Relaxed surfaces of SrAg (Pnma)

Miller indices refer to the conventional cell with roughly a = 41.3 Å, b = 4.8 Å, c = 6.4 Å. A slab's termination, or an adsorbate's site, needn't be the most stable one. Unless it was free, the lattice is the bulk crystal's, which may come from another functional.

A (301) slab with Sr6 beyond the crystal's formula (Ag40Sr46), relaxed in r2SCAN:
86
Lattice="4.7638 0 0 0 45.8429 0 0 0 30.7193" pbc="T T F"
Sr 3.573 17.63 7.84
Sr 3.573 4.236 8.616
Sr 1.191 28.953 9.435
Sr 3.573 32.478 9.705
Sr 1.191 24.672 9.868
Ag 1.191 17.089 9.959
Sr 1.191 20.357 10.171
Sr 1.191 11.205 10.641
Ag 3.573 26.945 10.567
Ag 1.191 3.68 10.733
Sr 3.573 14.832 10.877
Sr 1.191 6.951 10.971
Ag 3.573 22.587 10.984
Ag 3.573 18.188 11.058
Sr 1.191 43.631 11.392
Sr 3.573 1.425 11.644
Ag 1.191 31.654 11.721
Ag 3.573 4.773 11.835
Ag 3.573 9.199 11.763
Sr 1.191 39.329 11.829
Ag 1.191 27.095 12.125
Sr 1.191 35.001 12.174
Ag 1.191 22.701 12.538
Ag 3.573 41.605 12.505
Sr 3.573 29.457 12.716
Ag 1.191 13.797 12.956
Ag 3.573 32.832 12.956
Ag 3.573 37.245 12.962
Sr 3.573 24.976 13.2
Ag 1.191 9.311 13.322
Sr 1.191 17.16 13.263
Sr 3.573 20.573 13.62
Ag 1.191 0.393 13.722
Sr 3.573 11.638 13.931
Sr 1.191 3.764 14.039
Ag 1.191 41.752 14.073
Ag 3.573 14.994 14.174
Sr 3.573 7.189 14.39
Ag 1.191 37.356 14.508
Sr 3.573 44.093 14.678
Ag 3.573 1.603 14.943
Sr 1.191 31.855 15.118
Sr 3.573 39.644 15.156
Sr 1.191 27.424 15.563
Sr 3.573 35.213 15.601
Ag 1.191 19.622 15.776
Sr 1.191 22.975 16.041
Ag 3.573 29.712 16.212
Sr 1.191 14.036 16.329
Ag 1.191 6.231 16.545
Ag 3.573 25.316 16.646
Sr 3.573 17.461 16.68
Sr 1.191 9.587 16.788
Ag 3.573 20.832 16.998
Sr 1.191 0.652 17.099
Ag 3.573 11.914 17.397
Sr 3.573 4.066 17.456
Sr 1.191 42.092 17.52
Ag 3.573 7.428 17.763
Ag 1.191 29.823 17.757
Ag 1.191 34.236 17.763
Sr 1.191 37.611 18.003
Ag 1.191 25.463 18.214
Ag 3.573 44.367 18.181
Sr 3.573 32.067 18.546
Ag 3.573 39.973 18.594
Ag 1.191 16.453 18.884
Sr 3.573 27.739 18.89
Ag 1.191 12.027 18.957
Ag 3.573 35.414 18.998
Sr 1.191 19.801 19.076
Sr 3.573 23.437 19.328
Ag 1.191 3.037 19.662
Sr 3.573 14.274 19.749
Ag 1.191 44.481 19.736
Sr 1.191 6.394 19.842
Ag 3.573 17.546 19.986
Sr 3.573 10.02 20.078
Ag 1.191 40.123 20.153
Sr 3.573 0.868 20.549
Ag 3.573 4.136 20.761
Sr 3.573 42.396 20.851
Sr 1.191 34.59 21.014
Sr 3.573 38.115 21.284
Sr 1.191 16.989 22.104
Sr 1.191 3.595 22.879

A (301) slab with Sr10 beyond the crystal's formula (Ag80Sr90), relaxed in r2SCAN:
170
Lattice="4.7638 0 0 0 91.6859 0 0 0 30.7193" pbc="T T F"
Sr 3.573 63.499 7.799
Sr 3.573 50.129 8.459
Sr 3.573 4.281 8.664
Sr 1.191 74.8 9.429
Sr 1.191 28.861 9.5
Sr 3.573 32.393 9.725
Sr 3.573 78.329 9.707
Ag 1.191 62.943 9.914
Sr 1.191 70.521 9.852
Sr 1.191 24.584 9.989
Sr 1.191 66.206 10.148
Ag 1.191 17.055 10.323
Sr 1.191 20.289 10.351
Ag 1.191 49.53 10.567
Sr 1.191 57.057 10.554
Ag 3.573 72.793 10.558
Sr 1.191 11.236 10.728
Ag 3.573 26.874 10.664
Ag 1.191 3.709 10.778
Sr 3.573 60.681 10.814
Sr 1.191 52.801 10.854
Sr 1.191 6.981 11.042
Sr 3.573 14.881 10.953
Ag 3.573 64.037 11.022
Ag 3.573 68.434 10.965
Ag 3.573 22.503 11.106
Sr 1.191 43.592 11.246
Ag 3.573 18.188 11.347
Sr 1.191 89.492 11.406
Sr 3.573 47.254 11.454
Sr 3.573 1.449 11.673
Sr 1.191 39.283 11.741
Ag 3.573 50.61 11.686
Ag 3.573 55.05 11.666
Ag 1.191 77.502 11.721
Ag 3.573 9.227 11.845
Ag 1.191 31.6 11.751
Sr 1.191 85.184 11.835
Ag 3.573 4.798 11.888
Ag 1.191 72.94 12.117
Ag 1.191 27.045 12.219
Sr 1.191 34.956 12.153
Sr 1.191 80.85 12.179
Ag 3.573 41.572 12.385
Ag 1.191 68.546 12.519
Ag 3.573 87.46 12.516
Ag 1.191 22.653 12.678
Sr 3.573 75.3 12.709
Sr 3.573 29.417 12.775
Ag 3.573 37.213 12.905
Ag 1.191 59.634 12.888
Ag 1.191 13.834 13.045
Ag 3.573 32.796 12.969
Ag 3.573 78.677 12.958
Ag 3.573 83.095 12.967
Ag 1.191 55.15 13.222
Sr 1.191 62.999 13.219
Sr 3.573 70.818 13.185
Sr 3.573 24.942 13.317
Ag 1.191 9.332 13.403
Sr 1.191 17.173 13.464
Ag 1.191 46.221 13.536
Sr 3.573 66.415 13.595
Ag 1.191 0.409 13.747
Sr 3.573 20.57 13.799
Ag 1.191 41.738 13.948
Sr 1.191 49.593 13.863
Sr 3.573 57.472 13.852
Sr 3.573 11.675 14.015
Sr 1.191 3.78 14.084
Ag 3.573 60.828 14.114
Ag 1.191 87.605 14.082
Ag 3.573 15 14.286
Sr 3.573 53.024 14.281
Ag 1.191 37.347 14.449
Sr 3.573 7.207 14.459
Sr 3.573 44.084 14.527
Ag 1.191 83.205 14.511
Sr 3.573 89.944 14.693
Ag 3.573 47.42 14.754
Ag 3.573 1.612 14.973
Sr 1.191 31.849 15.144
Sr 3.573 39.642 15.062
Sr 1.191 77.695 15.117
Sr 3.573 85.493 15.163
Sr 3.573 35.219 15.575
Sr 1.191 73.261 15.557
Sr 3.573 81.059 15.602
Sr 1.191 27.426 15.658
Ag 1.191 65.456 15.746
Ag 1.191 19.648 15.966
Sr 1.191 68.809 16.027
Sr 1.191 22.984 16.193
Ag 3.573 75.549 16.208
Ag 3.573 29.721 16.271
Sr 1.191 59.861 16.261
Sr 1.191 14.044 16.438
Ag 1.191 52.068 16.434
Ag 1.191 6.24 16.606
Sr 3.573 63.288 16.635
Ag 3.573 71.149 16.637
Sr 1.191 55.394 16.704
Ag 3.573 25.33 16.771
Sr 1.191 9.596 16.867
Sr 3.573 17.475 16.856
Sr 1.191 46.498 16.921
Ag 3.573 66.659 16.972
Sr 1.191 0.653 17.124
Ag 3.573 20.847 17.183
Sr 3.573 49.895 17.255
Ag 3.573 57.736 17.317
Sr 1.191 42.126 17.402
Sr 3.573 4.069 17.501
Ag 3.573 11.918 17.497
Sr 1.191 87.936 17.534
Ag 3.573 53.234 17.674
Ag 3.573 7.434 17.831
Ag 1.191 29.855 17.814
Ag 1.191 34.272 17.75
Ag 1.191 75.659 17.752
Ag 1.191 80.077 17.762
Sr 1.191 37.651 17.944
Ag 3.573 44.415 18.041
Sr 1.191 83.453 18.01
Ag 1.191 71.294 18.203
Ag 3.573 90.208 18.2
Ag 1.191 25.496 18.335
Ag 3.573 40.023 18.501
Sr 3.573 77.904 18.54
Sr 3.573 32.112 18.567
Ag 3.573 85.814 18.603
Ag 1.191 62.27 18.832
Ag 1.191 57.841 18.874
Sr 3.573 73.57 18.884
Ag 1.191 16.458 19.033
Sr 3.573 27.785 18.979
Ag 3.573 35.468 18.968
Sr 1.191 65.619 19.046
Ag 3.573 81.252 18.998
Ag 1.191 12.018 19.053
Sr 1.191 19.814 19.265
Sr 3.573 69.262 19.314
Ag 1.191 48.88 19.373
Sr 3.573 23.476 19.473
Ag 1.191 44.565 19.613
Ag 1.191 3.031 19.697
Sr 3.573 60.087 19.677
Sr 1.191 52.187 19.767
Ag 1.191 90.32 19.755
Sr 1.191 6.387 19.905
Sr 3.573 14.267 19.865
Ag 3.573 63.359 19.941
Sr 3.573 55.832 19.992
Ag 1.191 40.194 20.056
Sr 3.573 10.011 20.165
Ag 3.573 17.538 20.153
Ag 1.191 85.961 20.161
Sr 3.573 46.779 20.368
Ag 3.573 50.013 20.396
Sr 3.573 0.862 20.571
Sr 3.573 42.484 20.731
Ag 3.573 4.125 20.805
Sr 3.573 88.233 20.867
Sr 1.191 34.675 20.995
Sr 1.191 80.425 21.013
Sr 3.573 38.207 21.219
Sr 3.573 83.954 21.29
Sr 1.191 62.787 22.056
Sr 1.191 16.939 22.26
Sr 1.191 3.569 22.92

A (301) slab with Sr14 beyond the crystal's formula (Ag80Sr94), relaxed in r2SCAN:
174
Lattice="4.7638 0 0 0 91.6859 0 0 0 30.7193" pbc="T T F"
Sr 3.573 17.65 7.822
Sr 3.573 63.476 7.846
Sr 3.573 8.771 8.225
Sr 3.573 4.395 8.63
Sr 3.573 50.078 8.627
Sr 1.191 28.963 9.422
Sr 1.191 74.793 9.429
Sr 3.573 32.49 9.7
Sr 3.573 78.321 9.701
Sr 1.191 24.687 9.849
Ag 1.191 17.105 9.942
Sr 1.191 70.515 9.863
Ag 1.191 62.927 9.966
Sr 1.191 20.373 10.154
Sr 1.191 66.197 10.175
Sr 1.191 11.268 10.649
Ag 3.573 26.956 10.553
Sr 1.191 57.05 10.645
Ag 3.573 72.788 10.564
Ag 1.191 49.522 10.749
Ag 1.191 3.645 10.751
Sr 3.573 14.858 10.856
Sr 3.573 60.672 10.887
Sr 1.191 6.916 11.018
Ag 3.573 18.208 11.043
Ag 3.573 22.602 10.966
Sr 1.191 52.796 10.971
Ag 3.573 68.431 10.983
Ag 3.573 64.03 11.066
Sr 1.191 43.627 11.399
Sr 1.191 89.465 11.38
Sr 3.573 1.415 11.626
Ag 3.573 9.217 11.589
Ag 1.191 31.661 11.715
Sr 3.573 47.265 11.659
Ag 1.191 77.497 11.717
Sr 1.191 39.328 11.829
Ag 3.573 50.615 11.848
Ag 3.573 55.043 11.763
Sr 1.191 85.166 11.819
Ag 3.573 4.733 11.881
Ag 1.191 27.105 12.113
Ag 1.191 72.94 12.123
Sr 1.191 35.005 12.174
Sr 1.191 80.842 12.172
Ag 1.191 22.715 12.521
Ag 3.573 41.601 12.512
Ag 1.191 68.551 12.535
Ag 3.573 87.441 12.501
Sr 3.573 29.463 12.706
Sr 3.573 75.299 12.713
Ag 1.191 13.822 12.965
Ag 3.573 32.835 12.954
Ag 3.573 37.245 12.964
Ag 1.191 59.637 12.973
Ag 3.573 78.673 12.955
Ag 3.573 83.085 12.959
Sr 1.191 17.176 13.246
Sr 3.573 24.987 13.186
Sr 3.573 70.823 13.198
Ag 1.191 9.331 13.292
Ag 1.191 55.156 13.33
Sr 1.191 62.992 13.271
Sr 3.573 20.588 13.606
Sr 3.573 66.422 13.623
Ag 1.191 0.389 13.712
Ag 1.191 46.231 13.736
Sr 3.573 11.625 13.933
Sr 3.573 57.478 13.939
Sr 1.191 3.751 14.055
Ag 1.191 41.746 14.08
Sr 1.191 49.603 14.054
Ag 1.191 87.59 14.067
Ag 3.573 14.993 14.161
Ag 3.573 60.823 14.19
Sr 3.573 7.222 14.37
Sr 3.573 53.035 14.388
Ag 1.191 37.356 14.51
Ag 1.191 83.199 14.505
Sr 3.573 44.084 14.689
Sr 3.573 89.931 14.672
Ag 3.573 1.588 14.936
Ag 3.573 47.436 14.958
Sr 1.191 31.854 15.116
Sr 1.191 77.697 15.118
Sr 3.573 39.639 15.163
Sr 3.573 85.484 15.154
Sr 1.191 27.429 15.556
Sr 3.573 35.214 15.604
Sr 1.191 73.27 15.565
Sr 3.573 81.057 15.601
Ag 1.191 19.632 15.762
Ag 1.191 65.48 15.784
Sr 1.191 22.984 16.031
Sr 1.191 68.823 16.047
Ag 3.573 29.712 16.209
Ag 3.573 75.555 16.215
Sr 1.191 14.033 16.331
Sr 1.191 59.846 16.35
Ag 1.191 6.245 16.529
Ag 3.573 25.322 16.639
Ag 1.191 52.075 16.559
Sr 3.573 17.465 16.666
Sr 3.573 63.317 16.664
Ag 3.573 71.164 16.652
Sr 1.191 9.591 16.78
Sr 1.191 55.443 16.787
Ag 3.573 20.837 16.983
Ag 3.573 66.679 17.008
Sr 1.191 0.646 17.096
Sr 1.191 46.48 17.113
Sr 3.573 4.076 17.448
Ag 3.573 11.912 17.389
Ag 3.573 57.738 17.427
Sr 1.191 42.081 17.533
Sr 3.573 49.892 17.473
Sr 1.191 87.931 17.522
Ag 3.573 7.431 17.747
Ag 1.191 29.823 17.755
Ag 1.191 34.233 17.765
Ag 3.573 53.246 17.755
Ag 1.191 75.668 17.76
Ag 1.191 80.081 17.764
Sr 1.191 37.605 18.013
Sr 1.191 83.455 18.007
Ag 1.191 25.467 18.207
Ag 3.573 44.353 18.198
Ag 1.191 71.313 18.218
Ag 3.573 90.203 18.185
Sr 3.573 32.063 18.545
Sr 3.573 77.912 18.547
Ag 3.573 39.963 18.606
Ag 3.573 85.814 18.596
Ag 1.191 62.335 18.838
Ag 1.191 16.453 18.871
Sr 3.573 27.74 18.89
Sr 3.573 73.588 18.9
Ag 1.191 12.025 18.956
Ag 3.573 35.407 19.005
Ag 3.573 81.257 19.002
Sr 1.191 19.804 19.06
Ag 1.191 57.851 19.13
Sr 1.191 65.653 19.093
Sr 3.573 23.441 19.32
Sr 3.573 69.289 19.34
Ag 1.191 3.038 19.653
Sr 3.573 14.272 19.749
Ag 1.191 48.86 19.676
Sr 3.573 60.152 19.702
Ag 1.191 90.322 19.736
Sr 1.191 6.396 19.833
Ag 1.191 44.466 19.753
Sr 1.191 52.21 19.863
Ag 3.573 17.546 19.97
Ag 3.573 63.423 19.968
Sr 3.573 10.018 20.075
Sr 3.573 55.8 20.07
Ag 1.191 40.112 20.166
Ag 1.191 85.966 20.155
Sr 3.573 0.871 20.545
Sr 3.573 46.695 20.565
Ag 3.573 4.141 20.753
Ag 3.573 49.963 20.777
Sr 3.573 42.381 20.87
Sr 3.573 88.239 20.856
Sr 1.191 34.578 21.02
Sr 1.191 80.433 21.018
Sr 3.573 38.105 21.297
Sr 3.573 83.961 21.291
Sr 1.191 16.991 22.092
Sr 1.191 62.673 22.09
Sr 1.191 58.297 22.495
Sr 1.191 3.592 22.873
Sr 1.191 49.418 22.897

A (301) slab with Sr4 beyond the crystal's formula (Ag40Sr44), relaxed in r2SCAN:
84
Lattice="4.7638 0 0 0 45.8429 0 0 0 30.7193" pbc="T T F"
Sr 3.573 17.647 7.81
Sr 1.191 28.946 9.437
Sr 3.573 32.473 9.71
Ag 1.191 17.074 9.919
Sr 1.191 24.666 9.87
Sr 1.191 20.345 10.162
Sr 1.191 11.142 10.633
Ag 3.573 26.936 10.572
Sr 3.573 14.799 10.819
Ag 1.191 3.65 10.979
Sr 1.191 6.896 11.017
Ag 3.573 18.166 11.031
Ag 3.573 22.58 10.982
Sr 1.191 43.647 11.392
Sr 3.573 1.469 11.613
Ag 1.191 31.653 11.723
Ag 3.573 9.134 11.755
Sr 1.191 39.34 11.833
Ag 3.573 4.777 11.994
Ag 1.191 27.083 12.129
Sr 1.191 35.002 12.178
Ag 1.191 22.691 12.531
Ag 3.573 41.619 12.511
Sr 3.573 29.45 12.717
Ag 1.191 13.77 12.908
Ag 3.573 32.829 12.959
Ag 3.573 37.252 12.963
Sr 1.191 17.135 13.211
Sr 3.573 24.965 13.204
Ag 1.191 9.275 13.328
Sr 3.573 20.556 13.617
Ag 1.191 0.43 13.707
Sr 3.573 11.62 13.915
Sr 1.191 3.781 14.121
Ag 3.573 14.963 14.12
Ag 1.191 41.765 14.074
Sr 3.573 7.19 14.431
Ag 1.191 37.365 14.507
Sr 3.573 44.128 14.67
Ag 3.573 1.613 14.947
Sr 1.191 31.85 15.12
Sr 3.573 39.654 15.157
Sr 1.191 27.414 15.563
Sr 3.573 35.218 15.6
Ag 1.191 19.612 15.773
Sr 1.191 22.94 16.049
Ag 3.573 29.703 16.212
Sr 1.191 14.035 16.289
Ag 1.191 6.263 16.599
Sr 3.573 17.444 16.598
Ag 3.573 25.303 16.645
Sr 1.191 9.605 16.804
Ag 3.573 20.795 17.013
Sr 1.191 0.669 17.102
Ag 3.573 11.95 17.391
Sr 3.573 4.09 17.508
Sr 1.191 42.104 17.516
Ag 3.573 7.455 17.812
Ag 1.191 29.816 17.756
Ag 1.191 34.239 17.761
Sr 1.191 37.618 18.002
Ag 1.191 25.449 18.208
Ag 3.573 44.377 18.188
Sr 3.573 32.066 18.542
Ag 3.573 39.985 18.59
Ag 1.191 16.448 18.725
Sr 3.573 27.728 18.887
Ag 1.191 12.091 18.964
Ag 3.573 35.415 18.997
Sr 1.191 19.756 19.106
Sr 3.573 23.421 19.328
Ag 1.191 3.059 19.688
Sr 3.573 14.329 19.703
Ag 3.573 17.575 19.74
Ag 1.191 44.488 19.737
Sr 1.191 6.426 19.9
Sr 3.573 10.083 20.087
Ag 1.191 40.132 20.147
Sr 3.573 0.88 20.557
Ag 3.573 4.151 20.8
Sr 3.573 42.402 20.85
Sr 1.191 34.595 21.01
Sr 3.573 38.122 21.283
Sr 1.191 3.578 22.909

A (301) slab with Sr8 beyond the crystal's formula (Ag40Sr48), relaxed in r2SCAN:
88
Lattice="4.7638 0 0 0 45.8429 0 0 0 30.7193" pbc="T T F"
Sr 3.573 17.661 7.829
Sr 3.573 8.778 8.242
Sr 3.573 4.39 8.644
Sr 1.191 28.962 9.424
Sr 3.573 32.487 9.701
Ag 1.191 17.105 9.948
Sr 1.191 24.686 9.854
Sr 1.191 20.372 10.162
Ag 3.573 26.957 10.556
Sr 1.191 11.271 10.665
Ag 1.191 3.645 10.767
Sr 3.573 14.857 10.864
Sr 1.191 6.915 11.025
Ag 3.573 18.206 11.049
Ag 3.573 22.603 10.972
Sr 1.191 43.622 11.398
Sr 3.573 1.414 11.644
Ag 3.573 9.218 11.601
Ag 1.191 31.66 11.714
Sr 1.191 39.324 11.831
Ag 3.573 4.733 11.896
Ag 1.191 27.106 12.116
Sr 1.191 35.002 12.174
Ag 1.191 22.719 12.524
Ag 3.573 41.596 12.514
Sr 3.573 29.463 12.707
Ag 1.191 13.819 12.979
Ag 3.573 32.835 12.953
Ag 3.573 37.242 12.965
Sr 3.573 24.99 13.189
Ag 1.191 9.33 13.305
Sr 1.191 17.165 13.252
Sr 3.573 20.59 13.611
Ag 1.191 0.386 13.728
Sr 3.573 11.625 13.945
Sr 1.191 3.749 14.072
Ag 1.191 41.744 14.08
Ag 3.573 14.98 14.172
Sr 3.573 7.218 14.373
Ag 1.191 37.353 14.513
Sr 3.573 44.084 14.687
Ag 3.573 1.585 14.953
Sr 1.191 31.857 15.115
Sr 3.573 39.637 15.163
Sr 1.191 27.431 15.557
Sr 3.573 35.211 15.604
Ag 1.191 19.64 15.767
Sr 1.191 22.984 16.032
Ag 3.573 29.715 16.207
Sr 1.191 14.007 16.347
Ag 1.191 6.245 16.547
Sr 3.573 17.476 16.648
Ag 3.573 25.324 16.639
Sr 1.191 9.6 16.775
Ag 3.573 20.839 16.991
Sr 1.191 0.635 17.109
Ag 3.573 11.895 17.415
Sr 3.573 4.06 17.467
Sr 1.191 42.078 17.53
Ag 3.573 7.406 17.74
Ag 1.191 29.826 17.754
Ag 1.191 34.233 17.766
Sr 1.191 37.605 18.012
Ag 1.191 25.472 18.205
Ag 3.573 44.349 18.195
Sr 3.573 32.066 18.545
Ag 3.573 39.962 18.604
Ag 1.191 16.492 18.823
Sr 3.573 27.744 18.888
Ag 3.573 35.408 19.005
Ag 1.191 12.007 19.119
Sr 1.191 19.811 19.075
Sr 3.573 23.446 19.321
Ag 1.191 3.019 19.67
Sr 3.573 14.31 19.694
Ag 1.191 44.465 19.747
Sr 1.191 6.368 19.855
Ag 3.573 17.58 19.952
Sr 3.573 9.954 20.054
Ag 1.191 40.111 20.163
Sr 3.573 0.853 20.557
Ag 3.573 4.12 20.771
Sr 3.573 42.383 20.865
Sr 1.191 34.581 21.019
Sr 3.573 38.106 21.295
Sr 1.191 16.835 22.075
Sr 1.191 12.447 22.477
Sr 1.191 3.565 22.89

A (301) slab with Sr6 beyond the crystal's formula (Ag80Sr86), relaxed in r2SCAN:
166
Lattice="4.7638 0 0 0 91.6859 0 0 0 30.7193" pbc="T T F"
Sr 3.573 63.549 7.66
Sr 1.191 74.834 9.394
Sr 1.191 28.832 9.53
Sr 3.573 32.366 9.733
Sr 3.573 78.367 9.701
Ag 1.191 62.948 9.762
Sr 1.191 70.545 9.783
Sr 1.191 24.556 10.041
Sr 1.191 66.216 10.039
Ag 1.191 17.024 10.369
Sr 1.191 20.257 10.393
Sr 1.191 56.99 10.432
Ag 3.573 72.814 10.511
Sr 3.573 60.659 10.637
Ag 3.573 26.847 10.706
Ag 1.191 49.477 10.715
Sr 1.191 11.184 10.843
Sr 1.191 52.73 10.776
Ag 3.573 64.028 10.887
Ag 3.573 68.448 10.875
Sr 3.573 14.849 11.012
Ag 1.191 3.693 11.14
Sr 1.191 6.939 11.208
Ag 3.573 22.477 11.157
Sr 1.191 43.602 11.201
Ag 3.573 18.162 11.39
Sr 3.573 47.286 11.36
Ag 3.573 54.976 11.537
Sr 1.191 89.539 11.495
Sr 1.191 39.281 11.715
Ag 3.573 50.607 11.732
Ag 1.191 77.526 11.71
Sr 3.573 1.511 11.754
Ag 1.191 31.583 11.765
Sr 1.191 85.223 11.891
Ag 3.573 9.173 11.96
Sr 1.191 34.945 12.147
Ag 1.191 72.946 12.066
Ag 3.573 4.815 12.164
Sr 1.191 80.876 12.195
Ag 1.191 27.023 12.258
Ag 3.573 41.577 12.351
Ag 1.191 68.545 12.424
Ag 3.573 87.498 12.593
Ag 1.191 22.634 12.721
Ag 1.191 59.608 12.721
Sr 3.573 75.311 12.676
Sr 3.573 29.401 12.801
Ag 3.573 37.211 12.886
Ag 3.573 32.786 12.975
Ag 3.573 78.692 12.954
Ag 3.573 83.122 13.002
Ag 1.191 13.81 13.12
Ag 1.191 55.111 13.104
Sr 1.191 62.978 13.055
Sr 3.573 70.815 13.118
Sr 3.573 24.925 13.365
Ag 1.191 9.305 13.53
Sr 1.191 17.154 13.504
Ag 1.191 46.25 13.466
Sr 3.573 66.401 13.49
Sr 3.573 57.453 13.717
Ag 1.191 0.458 13.838
Sr 1.191 49.607 13.85
Sr 3.573 20.547 13.851
Ag 1.191 41.748 13.907
Ag 3.573 60.795 13.94
Sr 3.573 11.662 14.124
Sr 3.573 53.014 14.198
Ag 1.191 87.629 14.155
Sr 1.191 3.806 14.28
Ag 3.573 14.978 14.345
Ag 1.191 37.352 14.427
Sr 3.573 44.115 14.473
Ag 1.191 83.22 14.545
Sr 3.573 7.215 14.618
Ag 3.573 47.43 14.689
Sr 3.573 89.988 14.776
Sr 3.573 39.652 15.028
Ag 3.573 1.63 15.086
Sr 1.191 77.693 15.104
Sr 1.191 31.844 15.156
Sr 3.573 85.506 15.215
Sr 1.191 73.248 15.504
Sr 3.573 35.224 15.564
Ag 1.191 65.438 15.634
Sr 3.573 81.061 15.615
Sr 1.191 27.416 15.691
Sr 1.191 68.765 15.943
Ag 1.191 19.638 16.03
Sr 1.191 59.853 16.102
Sr 1.191 22.953 16.246
Ag 3.573 75.534 16.174
Ag 3.573 29.716 16.292
Ag 1.191 52.09 16.374
Sr 3.573 63.262 16.439
Sr 1.191 14.054 16.521
Sr 1.191 55.406 16.595
Ag 3.573 71.124 16.565
Ag 1.191 6.273 16.779
Ag 3.573 25.32 16.812
Sr 3.573 17.461 16.869
Sr 1.191 46.521 16.868
Ag 3.573 66.61 16.881
Sr 1.191 9.615 17.003
Sr 1.191 0.667 17.229
Sr 3.573 49.914 17.216
Ag 3.573 57.764 17.189
Ag 3.573 20.818 17.253
Sr 1.191 42.143 17.355
Ag 3.573 11.957 17.615
Ag 3.573 53.258 17.6
Sr 1.191 87.939 17.601
Sr 3.573 4.09 17.665
Ag 1.191 34.282 17.745
Ag 1.191 75.632 17.717
Ag 1.191 29.857 17.833
Ag 1.191 80.062 17.766
Sr 1.191 37.667 17.918
Ag 3.573 7.46 17.999
Ag 3.573 44.434 17.999
Sr 1.191 83.443 18.043
Ag 1.191 71.256 18.126
Ag 3.573 90.209 18.295
Ag 1.191 25.491 18.369
Ag 3.573 40.045 18.461
Sr 3.573 77.878 18.524
Sr 3.573 32.123 18.572
Ag 1.191 62.253 18.555
Ag 3.573 85.808 18.653
Ag 1.191 57.895 18.759
Sr 3.573 73.53 18.828
Ag 1.191 16.461 18.987
Sr 3.573 27.787 19.004
Ag 3.573 35.485 18.955
Sr 1.191 65.557 18.965
Ag 3.573 81.228 19.01
Ag 1.191 12.092 19.182
Sr 3.573 69.215 19.224
Ag 1.191 48.906 19.329
Sr 1.191 19.782 19.359
Sr 3.573 23.466 19.518
Sr 3.573 60.129 19.512
Ag 1.191 44.591 19.563
Ag 3.573 63.375 19.579
Sr 1.191 52.219 19.708
Ag 1.191 3.04 19.833
Ag 1.191 90.306 19.844
Sr 3.573 14.338 19.944
Sr 3.573 55.884 19.876
Ag 3.573 17.591 20.004
Ag 1.191 40.221 20.013
Sr 1.191 6.409 20.082
Ag 1.191 85.94 20.209
Sr 3.573 10.078 20.287
Sr 3.573 46.811 20.326
Ag 3.573 50.044 20.35
Sr 3.573 0.852 20.68
Sr 3.573 42.512 20.678
Sr 3.573 88.209 20.936
Ag 3.573 4.12 20.957
Sr 1.191 34.702 20.986
Sr 1.191 80.387 21.018
Sr 3.573 38.236 21.189
Sr 3.573 83.919 21.325
Sr 1.191 3.519 23.06

A (301) slab with Sr2 beyond the crystal's formula (Ag40Sr42), relaxed in r2SCAN:
82
Lattice="4.7638 0 0 0 45.8429 0 0 0 27.2433" pbc="T T F"
Sr 1.191 26.244 7.719
Sr 3.573 29.775 7.977
Sr 1.191 21.951 8.179
Ag 1.191 14.391 8.438
Sr 1.191 17.633 8.494
Sr 1.191 8.529 8.905
Ag 3.573 24.242 8.868
Sr 3.573 12.202 9.078
Ag 1.191 1.024 9.16
Sr 1.191 4.271 9.238
Ag 3.573 19.855 9.272
Ag 3.573 15.522 9.467
Sr 1.191 40.994 9.604
Sr 3.573 44.675 9.792
Ag 3.573 6.512 10.006
Ag 1.191 28.972 9.993
Sr 1.191 36.676 10.068
Ag 3.573 2.146 10.189
Ag 1.191 24.399 10.422
Sr 1.191 32.331 10.429
Ag 3.573 38.963 10.733
Ag 1.191 19.996 10.836
Sr 3.573 26.775 10.998
Ag 1.191 11.148 11.183
Ag 3.573 30.159 11.221
Ag 3.573 34.591 11.208
Sr 3.573 22.285 11.504
Ag 1.191 6.64 11.573
Sr 1.191 14.499 11.575
Sr 3.573 17.895 11.95
Ag 1.191 43.624 11.89
Sr 3.573 8.994 12.184
Sr 1.191 1.134 12.299
Ag 1.191 39.117 12.294
Ag 3.573 12.313 12.408
Sr 3.573 4.543 12.662
Ag 1.191 34.711 12.751
Sr 3.573 41.48 12.88
Ag 3.573 44.796 13.124
Sr 1.191 29.194 13.388
Sr 3.573 37.005 13.387
Sr 1.191 24.757 13.856
Sr 3.573 32.568 13.855
Ag 1.191 16.966 14.119
Sr 1.191 20.282 14.363
Ag 3.573 27.051 14.492
Sr 1.191 11.376 14.581
Ag 1.191 3.606 14.835
Sr 3.573 14.785 14.945
Ag 3.573 22.645 14.949
Sr 1.191 6.925 15.059
Sr 1.191 43.867 15.293
Ag 3.573 18.138 15.353
Sr 3.573 1.42 15.668
Ag 3.573 9.279 15.67
Sr 1.191 39.477 15.739
Ag 1.191 27.171 16.035
Ag 1.191 31.602 16.022
Ag 3.573 4.771 16.06
Sr 1.191 34.987 16.245
Ag 3.573 41.766 16.408
Ag 1.191 22.799 16.511
Sr 3.573 29.431 16.814
Ag 3.573 37.363 16.821
Ag 1.191 13.773 17.054
Ag 1.191 9.406 17.237
Sr 3.573 25.086 17.175
Ag 3.573 32.789 17.25
Sr 1.191 17.087 17.451
Sr 3.573 20.768 17.639
Ag 1.191 0.396 17.776
Sr 3.573 11.647 18.006
Ag 1.191 41.907 17.972
Ag 3.573 14.895 18.083
Sr 1.191 3.716 18.166
Sr 3.573 7.389 18.339
Ag 1.191 37.52 18.375
Sr 3.573 44.129 18.749
Ag 3.573 1.528 18.805
Sr 3.573 39.811 19.064
Sr 1.191 31.987 19.267
Sr 3.573 35.518 19.524
